Relaxed surfaces of BiSc4Te3 (P63/mmc)

Miller indices refer to the conventional cell with roughly a = 4.2 Å, c = 27.3 Å. A slab's termination, or an adsorbate's site, needn't be the most stable one. Unless it was free, the lattice is the bulk crystal's, which may come from another functional.

A (10-10) slab (6 Bi, 24 Sc and 18 Te atoms), relaxed in r2SCAN:
48
Lattice="4.1926 0 0 0 27.4285 0 0 0 27.003" pbc="T T F"
Te 2.096 17.225 7.524
Te 2.096 23.917 7.524
Sc 0 15.537 8.887
Sc 0 18.772 8.86
Sc 0 22.371 8.86
Sc 0 25.605 8.887
Bi 2.096 0.099 9.621
Bi 2.096 13.615 9.621
Te 2.096 6.857 9.826
Te 2.096 20.571 9.944
Sc 0 1.532 11.105
Sc 0 12.182 11.105
Sc 0 5.263 11.163
Sc 0 8.451 11.163
Te 0 17.154 11.24
Te 0 23.989 11.24
Te 2.096 3.407 12.182
Te 2.096 10.308 12.182
Sc 2.096 15.354 12.276
Sc 2.096 25.789 12.276
Sc 2.096 18.849 12.386
Sc 2.096 22.294 12.386
Bi 0 0 13.501
Te 0 6.857 13.529
Bi 0 13.714 13.501
Te 0 20.571 13.474
Sc 2.096 5.134 14.617
Sc 2.096 8.58 14.617
Sc 2.096 1.64 14.727
Sc 2.096 12.074 14.727
Te 2.096 17.121 14.821
Te 2.096 24.022 14.821
Te 0 3.44 15.763
Te 0 10.275 15.763
Sc 0 18.977 15.84
Sc 0 22.166 15.84
Sc 0 15.246 15.898
Sc 0 25.897 15.898
Te 2.096 6.857 17.059
Te 2.096 20.571 17.177
Bi 2.096 13.813 17.382
Bi 2.096 27.33 17.382
Sc 0 1.823 18.116
Sc 0 5.058 18.143
Sc 0 8.656 18.143
Sc 0 11.891 18.116
Te 2.096 3.511 19.479
Te 2.096 10.203 19.479

A (10-16) slab (8 Bi, 32 Sc and 24 Te atoms), relaxed in r2SCAN:
64
Lattice="4.1926 0 0 0 35.0275 0 0 0 27.4149" pbc="T T F"
Te 0 11.147 8.137
Te 0 15.176 8.106
Sc 0 17.961 8.172
Sc 2.096 13.124 8.512
Bi 0 1.595 9.115
Te 0 32.424 9.129
Bi 2.096 19.529 9.15
Sc 0 8.594 9.413
Te 0 5.747 9.547
Sc 2.096 34.518 9.525
Sc 2.096 3.559 9.761
Sc 2.096 16.221 10.113
Sc 0 29.772 10.344
Te 0 22.807 10.454
Te 0 26.898 10.59
Sc 2.096 24.759 10.895
Sc 0 11.376 11.145
Te 2.096 9.313 11.157
Sc 0 19.839 11.208
Te 2.096 13.446 11.313
Sc 2.096 6.438 11.611
Bi 0 16.945 12.113
Sc 0 32.487 12.089
Sc 0 1.553 12.208
Te 2.096 30.37 12.158
Bi 2.096 34.526 12.379
Te 2.096 3.647 12.625
Sc 2.096 27.509 12.688
Sc 0 14.166 13.317
Te 2.096 20.471 13.267
Sc 0 22.611 13.338
Te 0 6.952 13.689
Te 2.096 24.713 13.726
Sc 2.096 9.054 14.077
Te 0 11.194 14.148
Sc 2.096 17.499 14.098
Sc 0 4.156 14.727
Te 0 28.018 14.79
Bi 0 32.166 15.036
Sc 2.096 30.112 15.207
Te 0 1.295 15.257
Bi 2.096 14.72 15.302
Sc 2.096 34.206 15.326
Sc 0 25.227 15.804
Te 0 18.219 16.102
Sc 2.096 11.826 16.207
Sc 2.096 20.289 16.27
Te 0 22.352 16.258
Sc 0 6.906 16.52
Te 2.096 4.767 16.825
Te 2.096 8.858 16.961
Sc 2.096 1.893 17.071
Sc 0 15.444 17.302
Sc 0 28.106 17.654
Te 2.096 25.918 17.868
Sc 0 32.174 17.89
Sc 2.096 23.071 18.002
Bi 0 12.136 18.265
Bi 2.096 30.07 18.3
Te 2.096 34.269 18.286
Sc 0 18.541 18.903
Sc 2.096 13.704 19.243
Te 2.096 16.489 19.309
Te 2.096 20.518 19.278

A (10-18) slab (10 Bi, 40 Sc and 30 Te atoms), relaxed in r2SCAN:
80
Lattice="4.1926 0 0 0 39.9507 0 0 0 26.5626" pbc="T T F"
Te 0 5.146 7.4
Te 0 35.15 7.562
Bi 0 9.374 7.894
Sc 2.096 7.197 8.009
Bi 0 29.415 8.022
Te 0 39.311 8.147
Sc 0 2.3 8.156
Te 0 19.383 8.184
Sc 2.096 37.112 8.19
Sc 0 32.271 8.31
Sc 2.096 11.317 8.672
Te 0 13.582 8.778
Sc 2.096 21.349 8.845
Sc 0 16.523 8.881
Te 0 23.571 8.918
Sc 0 26.65 8.942
Te 2.096 2.654 10.016
Sc 2.096 29.727 10.21
Te 2.096 32.699 10.17
Sc 2.096 39.66 10.329
Sc 0 4.772 10.351
Sc 0 34.764 10.508
Te 2.096 16.835 10.73
Bi 2.096 6.812 10.825
Bi 2.096 26.813 10.842
Sc 2.096 13.887 10.946
Sc 0 8.89 10.956
Te 2.096 36.766 10.987
Sc 0 18.89 11.132
Sc 2.096 23.847 11.137
Te 2.096 10.941 11.488
Te 2.096 20.908 11.628
Te 0 29.997 12.484
Te 0 39.926 12.496
Sc 2.096 2.083 12.901
Sc 0 27.023 12.872
Sc 2.096 32.035 13.01
Sc 0 37.023 13.033
Te 0 14.127 13.097
Bi 0 4.136 13.281
Bi 0 24.111 13.281
Sc 0 11.199 13.53
Te 0 34.095 13.466
Sc 2.096 16.188 13.553
Sc 2.096 6.188 13.662
Sc 0 21.199 13.691
Te 0 8.296 14.066
Te 0 18.225 14.079
Te 2.096 27.315 14.934
Te 2.096 37.282 15.075
Sc 2.096 24.376 15.426
Sc 0 29.332 15.43
Te 2.096 11.457 15.576
Sc 2.096 34.335 15.616
Sc 0 39.333 15.607
Bi 2.096 1.459 15.737
Bi 2.096 21.41 15.721
Te 2.096 31.388 15.833
Sc 0 13.458 16.055
Sc 0 3.5 16.212
Sc 2.096 8.562 16.234
Te 2.096 15.523 16.392
Sc 2.096 18.495 16.352
Te 2.096 5.617 16.546
Sc 0 21.573 17.621
Te 0 24.652 17.644
Sc 2.096 26.874 17.718
Sc 0 31.7 17.681
Te 0 34.64 17.784
Sc 2.096 36.905 17.891
Sc 0 15.951 18.252
Sc 0 5.971 18.406
Te 0 8.911 18.416
Sc 2.096 11.11 18.373
Te 0 28.839 18.379
Bi 0 18.807 18.54
Sc 2.096 1.074 18.553
Bi 0 38.849 18.669
Te 0 13.072 19.001
Te 0 3.125 19.163

A (10-12) slab (6 Bi, 24 Sc and 18 Te atoms), relaxed in r2SCAN:
48
Lattice="4.1926 0 0 0 28.3735 0 0 0 25.4299" pbc="T T F"
Te 0 6.693 7.533
Te 0 17.133 7.682
Sc 2.096 4.803 8.53
Sc 2.096 15.163 8.588
Sc 0 26.064 8.622
Bi 0 13.127 8.856
Bi 2.096 27.86 8.938
Te 0 2.876 8.968
Sc 2.096 7.892 9.199
Sc 2.096 18.29 9.365
Te 0 23.438 9.466
Sc 2.096 11.424 10.011
Sc 2.096 21.678 10.485
Te 0 9.405 10.676
Sc 0 0.44 10.763
Te 0 19.714 10.904
Sc 2.096 25.152 11.086
Te 2.096 5.792 11.17
Te 2.096 16.137 11.266
Sc 0 3.807 11.765
Sc 0 14.163 11.849
Te 2.096 1.806 12.368
Sc 0 7.184 12.626
Bi 2.096 12.328 12.715
Bi 0 26.515 12.715
Sc 0 17.473 12.803
Te 2.096 22.851 13.062
Sc 0 10.493 13.581
Sc 0 20.849 13.665
Te 2.096 8.519 14.164
Te 2.096 18.865 14.26
Sc 2.096 27.878 14.344
Te 0 4.943 14.526
Sc 0 24.216 14.667
Te 0 15.252 14.754
Sc 2.096 2.978 14.945
Sc 2.096 13.232 15.419
Te 0 1.218 15.964
Sc 2.096 6.367 16.065
Sc 2.096 16.765 16.231
Te 0 21.781 16.462
Bi 2.096 25.17 16.492
Bi 0 11.53 16.574
Sc 2.096 9.493 16.841
Sc 0 26.966 16.808
Sc 2.096 19.854 16.899
Te 0 7.523 17.748
Te 0 17.963 17.897

A (10-11) slab (6 Bi, 24 Sc and 18 Te atoms), relaxed in r2SCAN with the first 20 atoms held:
48
Lattice="4.1926 0 0 2.0963 27.6678 0 0 0 27.2661" pbc="T T F"
Sc 2.096 10.818 11.649
Te 4.193 19.441 11.57
Te 4.193 2.148 11.723
Te 2.096 15.903 12.322
Bi 4.193 26.238 12.47
Te 4.193 8.906 12.617
Te 2.096 22.661 13.217
Sc 4.193 13.991 13.29
Te 2.096 5.368 13.37
Sc 4.193 17.441 13.747
Sc 4.193 0.077 13.89
Sc 4.193 20.804 14.192
Sc 4.193 3.528 14.347
Bi 2.096 12.166 14.27
Sc 4.193 24.255 14.649
Sc 4.193 6.891 14.792
Sc 4.193 10.342 15.249
Te 2.096 18.964 15.169
Te 2.096 1.672 15.322
Te 4.193 15.426 15.922
Sc 4.193 25.463 8.218
Bi 2.096 27.328 8.47
Te 4.193 16.384 8.718
Te 4.193 22.983 9.526
Te 4.193 5.846 9.73
Sc 2.096 14.513 9.85
Sc 2.096 17.81 10.199
Sc 2.096 0.499 10.369
Bi 4.193 12.529 10.429
Sc 2.096 21.296 10.742
Sc 2.096 4.082 10.842
Sc 2.096 24.878 10.787
Sc 2.096 7.273 11.245
Te 2.096 8.45 16.113
Bi 2.096 25.678 16.224
Sc 2.096 13.435 16.809
Te 4.193 22.138 16.839
Te 4.193 4.893 17.009
Sc 2.096 17.079 17.305
Sc 4.193 27.386 17.366
Sc 2.096 20.293 17.617
Sc 2.096 2.958 17.868
Bi 4.193 11.801 18.092
Sc 2.096 6.57 18.291
Sc 2.096 9.806 18.624
Te 4.193 18.495 18.796
Te 4.193 1.208 18.944
Te 4.193 7.97 19.781

A (20-21) slab (12 Bi, 48 Sc and 36 Te atoms), relaxed in r2SCAN with the first 45 atoms held:
96
Lattice="4.1926 0 0 2.0963 54.9771 0 0 0 28.3693" pbc="T T F"
Sc 2.096 1.117 11.899
Te 4.193 20.047 11.939
Te 2.096 37.212 11.862
Sc 2.096 4.59 12.129
Sc 2.096 42.33 12.201
Sc 2.096 7.975 12.353
Bi 4.193 26.889 12.392
Sc 2.096 45.803 12.431
Sc 2.096 11.448 12.583
Sc 2.096 49.188 12.655
Te 4.193 33.731 12.844
Te 2.096 16.566 12.921
Sc 2.096 52.661 12.884
Te 4.193 2.802 13.223
Bi 4.193 40.573 13.297
Te 2.096 23.368 13.371
Te 4.193 9.604 13.673
Sc 2.096 28.486 13.71
Te 4.193 47.416 13.75
Sc 2.096 31.959 13.94
Sc 4.193 14.721 14.012
Sc 4.193 18.195 14.242
Sc 2.096 35.344 14.164
Bi 4.193 54.258 14.203
Sc 2.096 38.817 14.394
Sc 4.193 21.58 14.466
Te 2.096 6.123 14.656
Sc 4.193 25.053 14.696
Te 2.096 43.935 14.733
Te 4.193 30.17 15.035
Bi 2.096 12.965 15.109
Te 2.096 50.736 15.183
Sc 4.193 0.877 15.522
Te 4.193 36.972 15.485
Te 2.096 19.807 15.562
Sc 4.193 4.35 15.752
Sc 4.193 42.09 15.824
Sc 4.193 7.735 15.976
Bi 2.096 26.649 16.015
Sc 4.193 45.563 16.053
Sc 4.193 11.209 16.205
Sc 4.193 48.948 16.278
Te 4.193 16.326 16.544
Te 2.096 33.491 16.467
Sc 4.193 52.421 16.507
Te 2.096 44.414 7.528
Te 2.096 51.219 7.98
Sc 4.193 25.842 8.181
Bi 2.096 27.721 8.311
Sc 4.193 42.653 8.797
Sc 4.193 45.9 8.936
Te 2.096 34.015 9.162
Sc 4.193 49.558 9.178
Te 4.193 16.814 9.292
Bi 2.096 40.697 9.456
Sc 4.193 52.804 9.467
Te 4.193 23.459 9.666
Te 2.096 47.659 10.101
Sc 4.193 28.668 10.161
Sc 4.193 32.325 10.376
Bi 2.096 54.653 10.379
Sc 2.096 15.02 10.543
Sc 4.193 35.506 10.608
Sc 2.096 18.332 10.678
Sc 2.096 25.451 10.773
Sc 4.193 39.145 10.837
Te 4.193 6.366 10.99
Sc 2.096 21.85 10.991
Te 4.193 44.16 11.218
Bi 4.193 13.083 11.254
Te 2.096 30.452 11.352
Te 4.193 50.981 11.666
Te 2.096 2.558 16.74
Te 4.193 23.096 17.019
Te 2.096 9.379 17.188
Sc 4.193 28.356 17.186
Bi 2.096 40.456 17.151
Te 2.096 47.172 17.415
Sc 4.193 31.62 17.489
Sc 2.096 14.396 17.563
Sc 4.193 35.212 17.73
Sc 2.096 18.069 17.816
Sc 2.096 21.301 17.913
Sc 4.193 38.513 17.863
Bi 2.096 53.863 18.026
Te 4.193 5.881 18.305
Te 2.096 29.93 18.668
Sc 2.096 0.734 18.938
Bi 4.193 12.848 18.948
Te 2.096 36.724 19.115
Sc 2.096 3.981 19.228
Te 4.193 19.584 19.208
Sc 2.096 7.64 19.471
Sc 2.096 10.888 19.607
Te 4.193 2.32 20.425
Te 4.193 9.129 20.875

A (10-15) slab (8 Bi, 32 Sc and 24 Te atoms), relaxed in r2SCAN with the first 25 atoms held:
64
Lattice="4.1926 0 0 2.0963 32.8924 0 0 0 28.6222" pbc="T T F"
Sc 2.096 29.337 12.089
Bi 4.193 18.864 12.414
Sc 2.096 8.392 12.74
Sc 4.193 24.504 13.244
Te 2.096 26.586 13.171
Te 2.096 22.408 13.309
Sc 4.193 16.127 13.506
Sc 4.193 3.485 13.846
Te 2.096 5.628 13.813
Bi 2.096 1.416 13.928
Te 4.193 30.097 14.043
Sc 2.096 32.239 14.01
Sc 2.096 19.597 14.351
Te 4.193 13.316 14.548
Sc 2.096 11.221 14.612
Te 4.193 9.138 14.685
Sc 4.193 27.333 15.117
Bi 2.096 16.86 15.442
Sc 4.193 6.388 15.767
Te 4.193 24.582 16.199
Te 4.193 20.404 16.336
Sc 2.096 22.5 16.272
Sc 2.096 14.123 16.533
Te 4.193 3.624 16.841
Sc 2.096 1.481 16.874
Sc 4.193 19.624 8.293
Te 4.193 16.857 8.405
Te 4.193 12.802 8.578
Sc 2.096 14.807 8.84
Bi 2.096 21.21 9.231
Sc 4.193 10.337 10.028
Te 4.193 28.524 10.134
Te 4.193 24.458 10.296
Sc 2.096 18.045 10.394
Sc 2.096 26.479 10.384
Bi 4.193 3.358 10.657
Te 4.193 7.541 10.668
Sc 2.096 5.368 11.009
Te 2.096 32.12 11.015
Sc 2.096 1.255 11.115
Sc 4.193 21.629 11.268
Sc 4.193 13.213 11.558
Te 2.096 15.287 11.599
Te 2.096 11.142 11.715
Bi 2.096 32.304 16.9
Te 2.096 28.147 17.013
Sc 4.193 30.257 17.124
Sc 4.193 9.248 17.46
Sc 4.193 17.541 17.509
Te 2.096 11.224 17.564
Te 2.096 7.141 17.893
Sc 2.096 25.432 18.191
Sc 2.096 4.318 18.581
Bi 4.193 14.42 18.597
Sc 4.193 20.703 19.159
Te 2.096 22.717 19.197
Te 2.096 18.689 19.528
Sc 2.096 15.93 19.637
Sc 2.096 32.547 19.721
Sc 2.096 28.494 19.834
Te 2.096 1.749 19.897
Te 4.193 26.343 20.172
Bi 4.193 30.49 20.264
Sc 4.193 23.611 20.873
